Relaxed point defects in Fe3InSn2 (P6/mmm)

Each is one defect in a periodic cell, named by the atoms that it adds and removes. Nearby atoms may have rearranged, and its site needn't be the most stable one. Unless it was free, the lattice is the bulk crystal's, which may come from another functional.

One Fe vacancy (Fe23In8Sn16, net moment 2.1 μB), relaxed in r2SCAN:
47
Lattice="2.6568 -4.6017 -8.8938 2.6568 -4.6017 8.8938 -10.6272 0 0" pbc="T T T"
Fe -5.314 -4.602 -4.489
Fe -1.34 -6.906 -4.438
In -2.657 -4.601 -4.436
Fe 0 -4.602 -4.444
In 2.657 -4.602 -4.436
Fe -9.287 -2.298 -4.438
Fe -6.642 -2.301 -4.447
Fe -1.328 -2.301 -4.447
Sn -2.658 -7.692 -2.153
Sn 2.66 -7.671 -2.228
Sn -5.306 -6.14 -2.24
Sn -0.005 -6.147 -2.231
Sn -5.321 -3.063 -2.24
Sn 0.005 -3.056 -2.231
Sn -7.969 -1.512 -2.153
Sn -2.66 -1.532 -2.228
In -5.148 -9.201 0
Fe 1.306 -6.954 0
Fe 4.011 -6.949 0
Fe -4.022 -6.803 0
Fe -1.293 -6.806 0
In 2.655 -4.669 0
Fe -5.314 -4.602 0
Fe 0 -4.602 0
In -2.655 -4.534 0
Fe -6.606 -2.401 0
Fe 1.293 -2.397 0
Fe -4.011 -2.255 0
Fe -1.306 -2.249 0
In -5.479 -0.003 0
Fe -2.657 0 0
Sn -2.658 -7.692 2.153
Sn 2.66 -7.671 2.228
Sn -5.306 -6.14 2.24
Sn -0.005 -6.147 2.231
Sn -5.321 -3.063 2.24
Sn 0.005 -3.056 2.231
Sn -7.969 -1.512 2.153
Sn -2.66 -1.532 2.228
Fe -1.34 -6.906 4.438
In -2.657 -4.601 4.436
Fe 0 -4.602 4.444
In 2.657 -4.602 4.436
Fe -9.287 -2.298 4.438
Fe -6.642 -2.301 4.447
Fe -1.328 -2.301 4.447
Fe -5.314 -4.602 4.489

One In vacancy (Fe24In7Sn16, net moment 1.7 μB), relaxed in r2SCAN:
47
Lattice="2.6568 -4.6017 -8.8938 2.6568 -4.6017 8.8938 -10.6272 0 0" pbc="T T T"
In 2.657 -4.602 -4.45
Fe 1.329 -6.904 -4.435
Fe -5.313 -4.603 -4.435
In -2.657 -4.602 -4.447
Fe -0.001 -4.601 -4.435
Fe -6.642 -2.3 -4.435
Fe -3.985 -2.301 -4.447
Fe 1.328 -2.301 -4.447
Sn -2.684 -7.685 -2.226
Sn 2.683 -7.686 -2.222
Sn -5.312 -6.167 -2.222
Sn -0.001 -6.136 -2.224
Sn -5.312 -3.067 -2.224
Sn -0.002 -3.037 -2.222
Sn -7.997 -1.517 -2.222
Sn -2.629 -1.518 -2.226
Fe -2.714 -9.202 0
Fe -4.013 -6.953 0
Fe 4.014 -6.953 0
Fe -1.31 -6.892 0
Fe 1.309 -6.891 0
Fe -5.314 -4.579 0
In -2.657 -4.602 0
Fe 0 -4.624 0
In 2.657 -4.602 0
Fe -6.623 -2.312 0
Fe -4.003 -2.311 0
Fe -1.301 -2.25 0
Fe 1.299 -2.25 0
In -5.314 0 0
Fe -2.599 -0.002 0
Sn -2.684 -7.685 2.226
Sn 2.683 -7.686 2.222
Sn -5.312 -6.167 2.222
Sn -0.001 -6.136 2.224
Sn -5.312 -3.067 2.224
Sn -0.002 -3.037 2.222
Sn -7.997 -1.517 2.222
Sn -2.629 -1.518 2.226
Fe 1.329 -6.904 4.435
Fe -5.313 -4.603 4.435
In -2.657 -4.602 4.447
Fe -0.001 -4.601 4.435
Fe -6.642 -2.3 4.435
Fe -3.985 -2.301 4.447
Fe 1.328 -2.301 4.447
In 2.657 -4.602 4.45

One Sn vacancy (Fe24In8Sn15, net moment 0.8 μB), relaxed in r2SCAN:
47
Lattice="2.6568 -4.6017 -8.8938 2.6568 -4.6017 8.8938 -10.6272 0 0" pbc="T T T"
In -2.657 -4.616 -8.842
In 2.656 -4.606 -8.839
Fe -4.014 -6.805 -4.455
Fe -1.303 -6.808 -4.454
In 2.655 -4.681 -4.494
Fe -5.309 -4.619 -4.457
Fe -0.007 -4.623 -4.46
In -2.657 -4.542 -4.466
Fe -6.674 -2.394 -4.463
Fe 1.364 -2.39 -4.464
Sn -2.659 -7.705 -2.299
Sn -7.971 -1.508 -2.29
Sn 2.66 -7.686 -2.229
Sn -0.007 -6.155 -2.223
Sn -5.304 -6.145 -2.217
Sn -5.332 -3.066 -2.22
Sn 0.016 -3.058 -2.231
Sn -2.66 -1.545 -2.226
Fe -6.606 -6.892 -0.001
Fe -4.011 -6.895 -0.007
Fe -1.346 -6.922 -0.009
Fe 1.333 -6.918 -0.002
Fe -5.314 -4.633 0.047
In -2.658 -4.615 0.021
Fe 0 -4.615 -0.007
In 2.657 -4.614 0.025
Fe -9.286 -2.306 -0.001
Fe -6.633 -2.323 0.016
Fe -4.006 -2.327 0.016
Fe -1.33 -2.311 -0.001
Fe -2.659 -0.011 0.003
Sn -2.816 -7.592 2.205
Sn 2.817 -7.59 2.212
Sn -0.002 -6.19 2.207
Sn 0.001 -3.079 2.211
Sn -7.911 -1.528 2.209
Sn -2.715 -1.539 2.211
Fe -5.314 -6.206 2.412
Sn -5.313 -3.374 2.371
Fe -1.35 -6.859 4.433
Fe 1.347 -6.857 4.431
In -7.757 -4.619 4.364
In -2.872 -4.622 4.363
Fe 0 -4.616 4.428
Fe -1.359 -2.366 4.433
Fe 1.361 -2.363 4.432
Fe -5.312 -4.609 8.862
